Relaxed point defects in Hf2GeN (P63/mmc)

Each is one defect in a periodic cell, named by the atoms that it adds and removes. Nearby atoms may have rearranged, and its site needn't be the most stable one. Unless it was free, the lattice is the bulk crystal's, which may come from another functional.

One Ge vacancy (Ge17Hf36N18), relaxed in r2SCAN:
71
Lattice="-9.7197 0 0 4.8598 -8.4175 0 0 0 13.356" pbc="T T T"
N -1.646 -8.403 0.013
N 1.646 -8.403 0.013
N 0 -5.603 0.015
N -4.86 -2.836 0.013
N -1.612 -2.81 0.015
N 1.612 -2.81 0.015
Hf -3.272 -7.464 1.238
Hf 3.272 -7.464 1.238
Hf -4.86 -4.713 1.238
Hf 0 -7.481 1.264
Hf -1.635 -4.685 1.272
Hf 1.635 -4.685 1.272
Hf -6.481 -1.871 1.264
Hf -3.239 -1.871 1.264
Hf 0 -1.854 1.272
Ge -1.702 -6.601 3.339
Ge 1.702 -6.601 3.339
Ge -6.392 -3.785 3.339
Ge -3.327 -3.785 3.339
Ge 0 -3.741 3.339
Ge -4.86 -0.935 3.339
Ge -8.094 -0.838 3.339
Ge -1.626 -0.838 3.339
Hf -3.272 -7.464 5.44
Hf 0 -7.481 5.414
Hf 3.272 -7.464 5.44
Hf -4.86 -4.713 5.44
Hf -1.635 -4.685 5.406
Hf 1.635 -4.685 5.406
Hf -6.481 -1.871 5.414
Hf -3.239 -1.871 5.414
Hf 0 -1.854 5.406
N -1.646 -8.403 6.665
N 1.646 -8.403 6.665
N -3.228 -5.605 6.706
N 0 -5.603 6.663
N 3.228 -5.605 6.706
N -4.86 -2.836 6.665
N -1.612 -2.81 6.663
N 1.612 -2.81 6.663
N 0 -0.013 6.706
Hf -1.611 -6.545 7.935
Hf 1.611 -6.545 7.935
Hf -6.486 -3.734 7.935
Hf -3.233 -3.734 7.935
Hf 0 -3.741 7.924
Hf -8.097 -0.944 7.935
Hf -4.86 -0.935 7.922
Hf -1.623 -0.944 7.935
Hf -4.86 -6.547 7.961
Ge -3.219 -7.494 10.017
Ge 0 -7.503 10.017
Ge 3.219 -7.494 10.017
Ge -4.86 -4.653 10.017
Ge -1.603 -4.666 10.017
Ge 1.603 -4.666 10.017
Ge -6.461 -1.86 10.017
Ge -3.258 -1.86 10.017
Ge 0 -1.891 10.017
Hf -4.86 -6.547 12.073
Hf -1.611 -6.545 12.099
Hf 1.611 -6.545 12.099
Hf -6.486 -3.734 12.099
Hf -3.233 -3.734 12.099
Hf 0 -3.741 12.11
Hf -8.097 -0.944 12.099
Hf -4.86 -0.935 12.112
Hf -1.623 -0.944 12.099
N -3.228 -5.605 13.328
N 3.228 -5.605 13.328
N 0 -0.013 13.328
